Relaxed structures from a DFT study of one He atom in amorphous SiOCN with 11% H (modelled as Si40O40N18C10H14)

They can include metastable forms, forms that only their symmetry keeps from distorting, and reference structures, such as a clean host or a free molecule. Many lattices were held, and may come from another functional. Learned potentials proposed many of the starting structures, and made any amorphous part.

A cell of the film with one added He (10 C, 14 H, 1 He, 18 N, 40 O and 40 Si atoms), relaxed in r2SCAN+rVV10:
123
Lattice="11.8071 -0.0246 -0.1788 -0.0242 11.4162 0.0065 -0.1796 0.0069 11.4107" pbc="T T T"
O 10.581 7.383 -0.148
O 5.901 7.722 -0.064
Si 10.05 10.134 -0.108
C 0.741 0.801 0.042
C 2.251 3.487 0.043
Si 5.217 6.21 -0.043
Si 7.712 4.77 0.337
C 3.33 6.582 0.347
Si 9.021 7.561 0.284
Si 10.782 3.935 0.461
H 3.847 10.597 0.549
N 1.547 9.354 0.637
C 4.288 9.607 0.641
O 4.023 1.294 0.76
He 7.076 0.817 1.09
Si 1.283 2.338 1.098
N 6.114 5.101 1.051
Si 2.963 8.419 1.125
Si 2.646 5.113 1.318
H 5.144 9.652 1.327
C 9.191 4.326 1.373
N 10.853 10.024 1.409
Si 0.696 10.675 1.365
O 11.758 3.083 1.498
H 9.049 3.379 1.911
N 9.185 7.702 1.978
H 9.303 5.117 2.127
Si 3.872 1.665 2.326
O 2.314 2.221 2.392
Si 5.404 4.256 2.413
O 3.867 4.768 2.371
H 0.329 5.403 2.379
H 8.34 7.846 2.527
Si 10.471 8.739 2.496
O 5.151 2.629 2.556
C 1.373 5.534 2.66
O 2.715 8.091 2.697
O 1.279 11.1 2.833
O 0.028 7.942 2.897
Si 1.441 7.27 3.299
O 3.807 0.446 3.388
H 1.582 4.802 3.451
H 8.391 1.773 3.611
N 6.377 4.446 3.785
O 9.907 9.262 3.931
H 9.284 3.235 4.023
H 6.69 5.393 3.997
Si 2.35 0.055 4.069
C 8.607 2.473 4.433
H 1.67 2.311 4.573
O 10.363 0.273 4.883
O 1.567 7.56 4.904
O 2.56 10.082 4.894
Si 7.056 3.368 4.966
C 1.691 1.404 5.191
Si 10.438 10.103 5.195
H 0.634 1.148 5.33
Si 1.598 9.018 5.632
Si 9.55 1.469 5.665
O 6.022 2.321 5.681
H 8.861 7.588 5.737
O 0.13 9.683 5.7
O 7.521 4.425 6.077
H 0.738 6.337 6.156
N 8.088 7.106 6.187
O 10.68 2.255 6.549
O 9.489 9.758 6.464
O 9.966 5.069 6.615
O 8.493 0.723 6.662
Si 8.418 5.52 6.795
Si 2.334 1.944 6.873
N 0.76 5.687 6.933
N 6.814 9.775 6.935
O 3.895 1.571 7.015
O 2.381 3.568 7.051
O 5.59 7.352 7.125
O 2.068 8.713 7.124
Si 5.447 1.968 7.161
O 3.578 5.902 7.248
Si 7.044 8.07 7.158
Si 8.316 10.624 7.2
Si 2.215 5.089 7.573
Si 11.214 5.174 7.647
O 4.059 10.297 7.754
O 6.067 0.653 7.881
Si 11.509 2.142 7.95
Si 5.636 10.515 8.044
N 1.214 1.333 8.1
O 5.813 3.21 8.133
Si 4.599 6.703 8.245
O 7.992 5.38 8.35
Si 2.873 9.353 8.361
N -0.033 3.766 8.716
O 10.681 6.251 8.769
N 7.579 7.92 8.809
O 8.479 10.513 8.814
O 10.663 1.179 8.949
N 2.099 5.312 9.298
C 3.694 7.996 9.282
Si 7.314 6.372 9.441
N 1.768 10.223 9.392
Si 1.634 0.515 9.622
Si 5.842 3.907 9.586
C 5.523 5.725 9.566
Si 7.622 9.399 9.664
N 5.958 9.92 9.651
O 3.085 1.235 9.823
Si 0.996 4.264 10.113
Si 2.437 6.834 10.067
N 0.882 7.585 10.093
Si 11.311 6.574 10.23
O 11.051 9.802 10.182
Si 0.772 9.247 10.437
O 4.73 3.163 10.49
O 7.219 3.746 10.495
Si 4.866 8.901 10.532
Si 10.638 1.26 10.571
O 10.164 2.781 10.83
Si 3.465 2.33 10.95
N 8.002 6.266 11.006
O 9.479 0.279 11.114
N 8.475 9.158 11.114
N -0.174 5.085 11.16

A cell of the film with one added He (10 C, 14 H, 1 He, 18 N, 40 O and 40 Si atoms), relaxed in r2SCAN+rVV10:
123
Lattice="11.8071 -0.0246 -0.1788 -0.0242 11.4162 0.0065 -0.1796 0.0069 11.4107" pbc="T T T"
O 10.571 7.37 -0.13
Si 10.039 10.121 -0.091
Si 5.207 6.197 -0.026
O 5.891 7.709 -0.047
C 0.731 0.788 0.06
C 2.241 3.473 0.059
Si 9.011 7.548 0.301
Si 7.702 4.758 0.354
C 3.32 6.569 0.364
Si 10.773 3.922 0.478
H 3.834 10.584 0.563
N 1.536 9.341 0.653
C 4.277 9.595 0.656
O 4.019 1.283 0.777
Si 1.274 2.325 1.115
N 6.104 5.089 1.068
Si 2.952 8.406 1.141
Si 2.636 5.1 1.335
H 5.133 9.642 1.341
C 9.183 4.315 1.39
N 10.842 10.011 1.426
Si 0.685 10.662 1.383
O 11.749 3.07 1.516
H 9.04 3.369 1.93
N 9.174 7.69 1.995
H 9.295 5.107 2.143
Si 3.864 1.652 2.342
O 2.306 2.208 2.408
Si 5.394 4.244 2.43
O 3.857 4.755 2.388
H 0.32 5.388 2.397
H 8.329 7.834 2.543
Si 10.46 8.726 2.514
O 5.145 2.616 2.572
C 1.363 5.521 2.678
O 2.704 8.079 2.713
O 1.27 11.087 2.85
O 0.017 7.928 2.914
Si 1.431 7.256 3.316
O 3.798 0.432 3.404
H 1.574 4.79 3.469
H 8.383 1.761 3.627
He 5.727 8.046 3.73
N 6.368 4.435 3.802
O 9.896 9.249 3.948
H 9.275 3.223 4.041
H 6.68 5.381 4.015
Si 2.341 0.042 4.085
C 8.598 2.46 4.449
H 1.664 2.299 4.59
O 10.353 0.26 4.899
O 1.557 7.547 4.92
O 2.552 10.069 4.91
Si 7.046 3.356 4.983
C 1.683 1.391 5.207
Si 10.429 10.09 5.211
H 0.625 1.137 5.344
Si 1.588 9.005 5.648
Si 9.54 1.456 5.682
O 6.012 2.308 5.697
H 8.849 7.574 5.749
O 0.121 9.671 5.715
O 7.513 4.411 6.094
H 0.728 6.325 6.173
N 8.078 7.093 6.204
O 9.48 9.745 6.481
O 10.67 2.241 6.566
O 9.957 5.057 6.631
O 8.483 0.71 6.679
Si 8.409 5.507 6.811
Si 2.324 1.931 6.89
O 3.885 1.559 7.034
N 0.75 5.676 6.951
N 6.805 9.762 6.951
O 2.369 3.556 7.066
O 5.58 7.339 7.141
O 2.058 8.701 7.14
Si 5.438 1.956 7.177
Si 7.034 8.056 7.174
Si 8.306 10.611 7.217
O 3.569 5.888 7.264
Si 2.205 5.077 7.59
Si 11.204 5.162 7.664
O 4.048 10.286 7.77
O 6.056 0.64 7.896
Si 11.499 2.129 7.967
N 1.205 1.32 8.116
O 5.806 3.197 8.149
Si 5.626 10.502 8.06
Si 4.59 6.69 8.261
O 7.983 5.368 8.366
Si 2.862 9.34 8.378
N -0.043 3.753 8.733
O 10.67 6.238 8.787
N 7.569 7.907 8.825
O 8.469 10.501 8.83
O 10.653 1.166 8.966
N 2.09 5.299 9.315
C 3.684 7.983 9.298
N 1.758 10.21 9.408
Si 7.304 6.359 9.458
Si 1.623 0.502 9.639
Si 5.832 3.895 9.601
C 5.514 5.712 9.582
Si 7.612 9.386 9.68
N 5.948 9.906 9.666
O 3.075 1.221 9.841
Si 0.986 4.251 10.13
Si 2.426 6.821 10.084
N 0.872 7.572 10.11
Si 11.301 6.561 10.247
O 11.04 9.79 10.199
O 4.717 3.153 10.503
O 7.207 3.733 10.514
Si 4.856 8.887 10.549
Si 0.761 9.234 10.454
Si 10.627 1.247 10.588
O 10.155 2.769 10.848
Si 3.456 2.317 10.967
N 7.992 6.254 11.023
O 9.468 0.267 11.132
N 8.465 9.145 11.13
N -0.183 5.072 11.177

A cell of the film with one added He (10 C, 14 H, 1 He, 18 N, 40 O and 40 Si atoms), relaxed in r2SCAN+rVV10:
123
Lattice="11.8071 -0.0246 -0.1788 -0.0242 11.4162 0.0065 -0.1796 0.0069 11.4107" pbc="T T T"
O 10.582 7.383 -0.14
O 5.902 7.723 -0.053
Si 10.052 10.133 -0.097
Si 5.217 6.212 -0.032
C 0.746 0.798 0.056
C 2.25 3.485 0.053
Si 7.711 4.773 0.347
Si 9.022 7.561 0.293
C 3.33 6.581 0.357
Si 10.784 3.932 0.469
N 1.548 9.351 0.646
H 3.844 10.596 0.559
C 4.287 9.607 0.651
O 4.027 1.293 0.77
Si 1.285 2.337 1.11
N 6.115 5.105 1.063
Si 2.964 8.418 1.135
Si 2.647 5.111 1.327
H 5.143 9.654 1.336
C 9.193 4.326 1.38
N 10.855 10.022 1.42
Si 0.698 10.672 1.377
O 11.758 3.082 1.509
H 9.049 3.38 1.92
N 9.186 7.7 1.986
H 9.307 5.117 2.134
Si 3.875 1.664 2.336
O 2.318 2.221 2.403
Si 5.406 4.255 2.422
O 3.868 4.764 2.379
H 0.331 5.401 2.388
H 8.342 7.843 2.537
Si 10.472 8.736 2.506
O 5.157 2.627 2.564
C 1.374 5.532 2.67
O 2.716 8.09 2.707
O 1.283 11.097 2.843
O 0.03 7.939 2.907
Si 1.443 7.267 3.309
O 3.81 0.445 3.398
H 1.583 4.8 3.461
H 8.396 1.778 3.619
N 6.381 4.445 3.793
O 9.907 9.257 3.941
H 9.292 3.238 4.035
H 6.692 5.392 4.005
Si 2.353 0.053 4.079
C 8.614 2.476 4.443
H 1.668 2.308 4.58
O 10.367 0.268 4.887
O 1.569 7.558 4.914
O 2.564 10.08 4.904
Si 7.061 3.37 4.976
C 1.693 1.402 5.199
Si 10.441 10.098 5.203
H 0.637 1.143 5.34
Si 1.601 9.016 5.641
Si 9.555 1.464 5.67
O 6.029 2.322 5.692
H 8.862 7.594 5.748
O 0.133 9.679 5.708
O 7.521 4.43 6.085
H 0.737 6.333 6.165
N 8.089 7.11 6.196
O 9.492 9.753 6.472
O 10.684 2.244 6.559
O 9.965 5.066 6.626
O 8.492 0.714 6.657
Si 8.418 5.524 6.803
Si 2.338 1.943 6.88
N 0.76 5.684 6.943
N 6.814 9.775 6.944
O 3.899 1.569 7.018
O 2.383 3.568 7.058
O 5.59 7.351 7.133
O 2.071 8.713 7.134
Si 5.449 1.97 7.17
Si 7.043 8.07 7.167
Si 8.318 10.619 7.206
O 3.578 5.902 7.258
Si 2.216 5.088 7.582
Si 11.214 5.17 7.657
O 4.06 10.3 7.764
O 6.069 0.656 7.891
Si 11.515 2.136 7.959
N 1.222 1.331 8.107
O 5.802 3.215 8.144
Si 5.638 10.518 8.054
Si 4.599 6.704 8.255
He 8.55 2.753 8.419
O 7.989 5.388 8.357
Si 2.874 9.353 8.371
N -0.032 3.762 8.726
O 10.681 6.247 8.779
N 7.578 7.923 8.819
O 8.479 10.516 8.82
O 10.68 1.167 8.962
N 2.099 5.31 9.308
C 3.695 7.997 9.292
N 1.77 10.222 9.402
Si 7.311 6.376 9.451
Si 1.638 0.514 9.632
Si 5.837 3.911 9.597
C 5.522 5.728 9.577
Si 7.623 9.402 9.673
N 5.959 9.922 9.661
O 3.089 1.234 9.833
Si 0.996 4.262 10.122
Si 2.437 6.833 10.076
N 0.883 7.584 10.101
Si 11.312 6.573 10.239
O 11.053 9.802 10.192
Si 0.773 9.246 10.447
O 4.725 3.171 10.502
O 7.212 3.749 10.509
Si 4.868 8.902 10.542
Si 10.645 1.256 10.583
O 10.171 2.778 10.837
Si 3.465 2.33 10.962
N 8.002 6.268 11.015
O 9.482 0.279 11.125
N 8.476 9.159 11.122
N -0.173 5.084 11.169

A cell of the film with one added He (10 C, 14 H, 1 He, 18 N, 40 O and 40 Si atoms), relaxed in r2SCAN+rVV10:
123
Lattice="11.8071 -0.0246 -0.1788 -0.0242 11.4162 0.0065 -0.1796 0.0069 11.4107" pbc="T T T"
O 10.599 7.37 -0.132
O 5.918 7.71 -0.051
Si 10.067 10.121 -0.098
Si 5.235 6.198 -0.032
C 0.759 0.788 0.053
C 2.27 3.473 0.053
Si 7.73 4.759 0.348
Si 9.038 7.549 0.296
C 3.348 6.57 0.358
Si 10.802 3.923 0.473
N 1.565 9.342 0.646
C 4.303 9.596 0.65
H 3.859 10.585 0.554
O 4.051 1.285 0.77
Si 1.303 2.325 1.108
N 6.133 5.09 1.062
Si 2.979 8.407 1.135
Si 2.665 5.1 1.329
H 5.159 9.646 1.335
C 9.211 4.316 1.384
N 10.87 10.012 1.42
Si 0.712 10.662 1.376
O -0.029 3.095 1.689
H 9.067 3.37 1.923
N 9.198 7.693 1.989
H 9.322 5.108 2.138
Si 3.895 1.651 2.336
O 2.336 2.206 2.4
Si 5.424 4.244 2.424
O 3.886 4.753 2.381
H 0.349 5.384 2.394
H 8.352 7.84 2.536
Si 10.486 8.727 2.507
O 5.175 2.616 2.57
C 1.392 5.52 2.673
O 2.727 8.082 2.706
O 1.297 11.087 2.844
O 0.042 7.926 2.906
Si 1.456 7.256 3.309
O 3.827 0.43 3.395
H 1.606 4.79 3.465
H 8.412 1.76 3.621
He 5.612 7.997 3.555
N 6.398 4.436 3.795
O 9.925 9.251 3.943
H 9.305 3.223 4.034
H 6.713 5.382 4.007
Si 2.37 0.042 4.078
C 8.627 2.461 4.443
H 1.692 2.299 4.583
O 10.383 0.261 4.895
O 1.583 7.548 4.913
O 2.58 10.069 4.903
Si 7.076 3.356 4.976
C 1.713 1.391 5.2
Si 10.457 10.091 5.206
H 0.655 1.136 5.338
Si 1.616 9.006 5.642
Si 9.569 1.457 5.676
O 6.042 2.309 5.69
H 8.875 7.577 5.741
O 0.149 9.671 5.711
O 7.543 4.412 6.086
H 0.754 6.326 6.168
N 8.104 7.095 6.197
O 9.507 9.747 6.475
O 10.699 2.244 6.56
O 9.985 5.061 6.626
O 8.511 0.712 6.673
Si 8.436 5.509 6.804
Si 2.352 1.934 6.884
N 0.777 5.681 6.949
N 6.832 9.765 6.945
O 3.914 1.565 7.028
O 2.394 3.559 7.057
O 5.606 7.343 7.136
O 2.089 8.701 7.133
Si 5.467 1.959 7.171
Si 7.061 8.059 7.167
Si 8.334 10.613 7.211
O 3.596 5.889 7.259
Si 2.232 5.079 7.584
Si 11.231 5.165 7.66
O 4.075 10.288 7.765
O 6.084 0.642 7.891
Si 11.527 2.132 7.961
N 1.233 1.323 8.111
O 5.837 3.201 8.14
Si 5.654 10.504 8.055
Si 4.617 6.692 8.256
O 8.009 5.37 8.359
Si 2.89 9.341 8.372
N -0.016 3.756 8.729
O 10.696 6.239 8.784
N 7.597 7.909 8.818
O 8.496 10.503 8.825
O 10.682 1.167 8.96
N 2.118 5.299 9.309
C 3.711 7.985 9.293
N 1.784 10.211 9.401
Si 7.332 6.361 9.451
Si 1.651 0.503 9.633
Si 5.861 3.897 9.594
C 5.542 5.714 9.576
Si 7.64 9.387 9.674
N 5.976 9.907 9.661
O 3.103 1.219 9.837
Si 1.015 4.252 10.124
Si 2.454 6.821 10.078
N 0.899 7.572 10.104
Si 11.329 6.562 10.244
O 11.068 9.791 10.192
Si 0.788 9.235 10.447
O 4.744 3.155 10.492
O 7.236 3.735 10.507
Si 4.884 8.888 10.543
Si 10.656 1.248 10.582
O 10.184 2.77 10.842
Si 3.485 2.318 10.96
N 8.02 6.255 11.017
O 9.497 0.268 11.126
N 8.492 9.146 11.124
N -0.154 5.073 11.173

A cell of the film with one added He (10 C, 14 H, 1 He, 18 N, 40 O and 40 Si atoms), relaxed in r2SCAN+rVV10:
123
Lattice="11.8071 -0.0246 -0.1788 -0.0242 11.4162 0.0065 -0.1796 0.0069 11.4107" pbc="T T T"
O 10.56 7.39 -0.14
O 5.879 7.727 -0.06
Si 10.027 10.142 -0.105
C 0.718 0.808 0.048
C 2.23 3.493 0.049
Si 5.194 6.215 -0.036
Si 7.691 4.778 0.345
Si 8.999 7.569 0.29
C 3.308 6.589 0.353
Si 10.761 3.943 0.469
H 3.824 10.603 0.55
N 1.526 9.362 0.641
C 4.266 9.613 0.643
O 4.001 1.297 0.765
Si 1.262 2.345 1.104
N 6.093 5.109 1.059
Si 2.941 8.427 1.13
Si 2.625 5.119 1.322
H 5.122 9.66 1.328
C 9.172 4.34 1.381
N 10.829 10.035 1.412
Si 0.673 10.683 1.37
O 11.737 3.09 1.506
H 9.031 3.399 1.93
N 9.164 7.712 1.983
H 9.283 5.139 2.127
Si 3.851 1.669 2.331
O 2.294 2.227 2.398
Si 5.381 4.261 2.418
O 3.844 4.771 2.376
H 0.309 5.417 2.372
H 8.32 7.857 2.533
Si 10.451 8.749 2.498
O 5.133 2.632 2.557
C 1.35 5.544 2.66
O 2.697 8.099 2.703
O 1.256 11.108 2.838
O 0.013 7.957 2.891
Si 1.42 7.279 3.301
O 3.785 0.451 3.394
H 1.55 4.81 3.452
H 8.37 1.784 3.616
N 6.349 4.451 3.794
O 9.889 9.266 3.936
H 9.259 3.246 4.036
H 6.66 5.398 4.009
Si 2.327 0.061 4.074
He 10.607 5.846 4.134
C 8.583 2.481 4.441
H 1.651 2.318 4.579
O 10.338 0.279 4.886
O 1.538 7.567 4.907
O 2.537 10.087 4.898
Si 7.029 3.373 4.974
C 1.67 1.41 5.196
Si 10.416 10.109 5.199
H 0.612 1.156 5.333
Si 1.573 9.024 5.637
Si 9.526 1.475 5.671
O 5.996 2.325 5.688
H 8.846 7.587 5.75
O 0.108 9.693 5.708
O 7.493 4.429 6.086
H 0.71 6.345 6.167
N 8.07 7.106 6.196
O 9.465 9.762 6.466
O 10.657 2.258 6.555
O 9.938 5.06 6.636
O 8.469 0.728 6.666
Si 8.393 5.519 6.807
Si 2.309 1.95 6.88
N 0.733 5.694 6.944
N 6.792 9.777 6.938
O 3.871 1.578 7.027
O 2.353 3.575 7.055
O 5.57 7.351 7.129
O 2.045 8.717 7.128
Si 5.423 1.972 7.169
Si 7.023 8.071 7.162
Si 8.292 10.628 7.203
O 3.554 5.907 7.253
Si 2.19 5.096 7.579
Si 11.189 5.178 7.66
O 4.035 10.301 7.755
O 6.043 0.655 7.883
Si 11.485 2.148 7.957
Si 5.613 10.517 8.046
N 1.19 1.338 8.105
O 5.794 3.212 8.142
Si 4.577 6.706 8.25
O 7.965 5.383 8.36
Si 2.849 9.357 8.365
N -0.055 3.77 8.726
O 10.656 6.257 8.78
N 7.557 7.924 8.814
O 8.455 10.518 8.816
O 10.638 1.186 8.956
N 2.077 5.317 9.305
C 3.672 8.001 9.286
Si 7.289 6.378 9.449
N 1.746 10.229 9.396
Si 1.611 0.521 9.627
Si 5.821 3.912 9.594
C 5.5 5.729 9.573
Si 7.599 9.404 9.667
N 5.935 9.923 9.652
O 3.061 1.242 9.828
Si 0.975 4.27 10.12
Si 2.415 6.839 10.072
N 0.861 7.591 10.099
Si 11.29 6.581 10.239
O 11.029 9.81 10.186
Si 0.75 9.254 10.442
O 4.707 3.17 10.497
O 7.196 3.753 10.506
Si 4.844 8.905 10.536
Si 10.614 1.268 10.578
O 10.141 2.789 10.84
Si 3.443 2.335 10.957
N 11.613 5.067 10.989
N 7.979 6.274 11.013
O 9.454 0.287 11.118
N 8.453 9.165 11.117

A cell of the film with one added He (10 C, 14 H, 1 He, 18 N, 40 O and 40 Si atoms), relaxed in r2SCAN+rVV10:
123
Lattice="11.2097 -0.1051 0.1623 -0.1026 11.5566 -0.0833 0.1609 -0.0828 11.475" pbc="T T T"
Si 4.419 4.353 0.146
H 6.25 1.809 0.172
Si 5.143 7.062 0.178
C 6.143 0.728 0.359
O 10.266 9.051 0.445
Si 0.533 9.828 0.437
O 11.201 1.153 0.502
Si 3.443 9.268 0.478
Si 8.219 7.204 0.596
N 1.829 8.713 0.606
C 6.684 6.161 0.734
Si 7.914 0.323 0.943
Si 4.336 0.573 0.95
H 0.298 3.72 1.034
O 4.486 8.194 1.124
O 8.801 1.672 1.304
O 3.82 10.62 1.318
H 1.667 8.131 1.43
Si 10.389 1.675 1.779
N 0.032 3.244 1.892
N 4.842 4.247 1.889
O 0.5 10.41 1.987
O 8.856 7.194 2.055
O 4.061 1.689 2.165
O 7.778 10.93 2.192
Si 6.145 5.348 2.285
N 7.617 4.634 2.838
Si 4.489 3.018 3.098
Si 8.747 5.944 3.074
N 10.484 0.73 3.196
O 10.158 5.24 3.176
O 5.79 6.471 3.444
Si 11.179 4.035 3.472
Si 10.874 10.699 3.478
O 6.875 8.904 3.561
Si 7.898 10.161 3.61
O 5.942 2.787 3.833
O 8.396 2.068 3.939
O 1.143 5.059 3.935
H 0.766 7.956 3.882
N 9.543 9.62 3.873
Si 7.442 3.375 4
Si 6.678 7.506 4.362
Si 9.855 1.626 4.488
H 2.369 3.003 4.523
O 10.755 2.972 4.635
C 8.423 6.862 4.578
C 3.407 3.301 4.729
O 0.563 10.92 4.726
He 4.171 11.008 4.735
C 0.272 7.715 4.834
Si 9.676 8.219 4.932
O 7.419 11.036 4.923
H 3.811 2.441 5.297
Si 0.6 5.921 5.263
N 7.882 4.053 5.503
H 0.759 8.361 5.581
O 5.879 7.808 5.736
Si 8.699 5.553 5.783
N 9.794 0.628 5.87
O 4.104 5.975 6.009
Si 3.182 4.632 6.178
N 10.361 5.253 6.189
Si 8.202 0.199 6.303
O 1.739 5.432 6.314
Si 11.288 -0.107 6.375
O 9.167 8.662 6.433
O 7.401 1.582 6.646
O 0.823 1.295 6.832
Si 4.844 7.185 6.813
Si 7.77 3.145 6.951
O 7.94 6.125 7.065
O 0.05 10.436 7.316
O 8.25 10.814 7.532
O 3.335 3.849 7.64
O 4.116 8.437 7.551
H 3.248 11.33 7.585
Si 10.504 4.486 7.723
H 1.58 7.641 7.815
Si 8.622 9.247 7.837
N 9.193 3.387 7.905
N 6.563 3.882 7.93
O 0.56 3.654 7.971
O 5.505 6.361 8.022
Si 6.885 5.559 8.134
Si 0.613 2.057 8.273
O 7.182 8.728 8.44
N 3.152 10.871 8.483
C 1.638 8.315 8.676
Si 3.275 9.188 8.75
Si 0.291 9.569 8.736
O 10.556 5.717 8.817
O 4.77 2.114 9.001
Si 3.317 2.915 9.007
N 2.071 1.718 9.07
C 9.798 8.702 9.194
Si 6.162 2.884 9.266
O 7.512 1.932 9.432
N 10.419 1.541 9.456
Si 9.019 2.617 9.467
C 7.754 6.186 9.573
Si 9.543 6.73 9.567
H 1.495 7.698 9.576
Si 2.494 0.216 9.839
Si 7.036 7.862 9.8
O 5.511 7.715 10.229
C 0.768 10.759 10.206
O 3.724 9.386 10.339
N 6.004 3.902 10.643
Si 10.681 0.341 10.694
H 6.268 0.214 10.818
C 3.099 3.603 10.756
N 8.813 3.78 10.759
H 2.401 4.451 10.763
Si 9.264 9.427 10.848
Si 7.421 4.882 10.865
H 9.665 4.261 11.047
O 3.447 0.663 11.134
N 9.057 11.122 11.066
H 2.602 2.766 11.246
O 9.688 6.514 11.209
N 7.861 8.531 11.225
O 4.185 5.849 11.453

A cell of the film with one added He (10 C, 14 H, 1 He, 18 N, 40 O and 40 Si atoms), relaxed in r2SCAN+rVV10:
123
Lattice="11.2097 -0.1051 0.1623 -0.1026 11.5566 -0.0833 0.1609 -0.0828 11.475" pbc="T T T"
Si 4.42 4.353 0.148
H 6.251 1.809 0.173
Si 5.143 7.062 0.18
C 6.144 0.728 0.36
O 10.266 9.052 0.448
Si 0.534 9.828 0.44
O 11.202 1.153 0.504
Si 3.443 9.268 0.48
Si 8.22 7.204 0.598
N 1.83 8.712 0.61
C 6.685 6.162 0.736
Si 7.915 0.324 0.945
Si 4.337 0.573 0.952
H 0.3 3.721 1.036
O 4.486 8.193 1.126
O 8.802 1.673 1.305
O 3.821 10.62 1.319
H 1.668 8.133 1.435
Si 10.39 1.675 1.78
N 0.033 3.245 1.894
N 4.843 4.248 1.891
O 0.502 10.409 1.99
O 8.857 7.194 2.057
O 4.062 1.69 2.167
O 7.778 10.93 2.193
Si 6.146 5.349 2.287
N 7.618 4.635 2.839
Si 4.49 3.018 3.099
Si 8.748 5.944 3.076
N 10.486 0.732 3.198
O 10.159 5.24 3.18
O 5.791 6.471 3.446
Si 11.181 4.035 3.474
Si 10.874 10.699 3.48
O 6.874 8.905 3.564
Si 7.898 10.162 3.612
O 5.943 2.788 3.835
O 8.397 2.069 3.941
O 1.144 5.059 3.936
H 0.761 7.951 3.876
N 9.543 9.621 3.875
Si 7.442 3.376 4.002
He 3.45 9.076 4.06
Si 6.679 7.506 4.365
Si 9.856 1.627 4.49
H 2.37 3.004 4.524
O 10.757 2.971 4.636
C 8.424 6.863 4.58
C 3.408 3.301 4.73
O 0.564 10.922 4.728
C 0.273 7.715 4.832
Si 9.678 8.219 4.934
O 7.417 11.038 4.923
H 3.811 2.442 5.299
Si 0.602 5.922 5.264
N 7.883 4.054 5.505
H 0.766 8.364 5.572
O 5.881 7.809 5.739
Si 8.701 5.554 5.785
N 9.794 0.628 5.872
O 4.106 5.975 6.01
Si 3.183 4.633 6.179
N 10.363 5.254 6.19
Si 8.202 0.199 6.304
O 1.74 5.433 6.315
Si 11.288 -0.106 6.376
O 9.169 8.662 6.435
O 7.402 1.583 6.647
O 0.822 1.296 6.833
Si 4.845 7.185 6.815
Si 7.772 3.145 6.952
O 7.942 6.126 7.067
O 0.05 10.438 7.318
O 8.25 10.814 7.532
O 3.336 3.849 7.641
O 4.117 8.437 7.552
H 3.247 11.33 7.587
Si 10.505 4.487 7.725
H 1.58 7.643 7.814
Si 8.623 9.247 7.838
N 9.194 3.388 7.907
N 6.565 3.883 7.932
O 0.561 3.655 7.974
O 5.505 6.361 8.024
Si 6.886 5.56 8.136
Si 0.613 2.057 8.275
O 7.183 8.728 8.442
N 3.152 10.871 8.486
C 1.638 8.315 8.677
Si 0.292 9.57 8.738
O 10.557 5.718 8.819
Si 3.275 9.188 8.751
O 4.771 2.114 9.002
Si 3.318 2.915 9.008
N 2.072 1.719 9.071
C 9.799 8.702 9.195
Si 6.163 2.885 9.268
O 7.513 1.933 9.434
N 10.42 1.542 9.458
Si 9.02 2.618 9.469
C 7.754 6.187 9.574
Si 9.543 6.731 9.569
H 1.494 7.696 9.575
Si 2.495 0.217 9.841
Si 7.037 7.863 9.802
O 5.512 7.714 10.231
C 0.769 10.759 10.208
O 3.723 9.384 10.34
N 6.004 3.904 10.644
Si 10.682 0.341 10.695
H 6.269 0.214 10.819
C 3.1 3.603 10.757
N 8.814 3.781 10.76
H 2.402 4.451 10.764
Si 7.422 4.883 10.867
Si 9.265 9.427 10.85
H 9.666 4.262 11.048
O 3.447 0.663 11.136
N 9.058 11.123 11.068
H 2.603 2.766 11.248
O 9.689 6.515 11.21
N 7.862 8.531 11.227
O 4.186 5.849 11.455
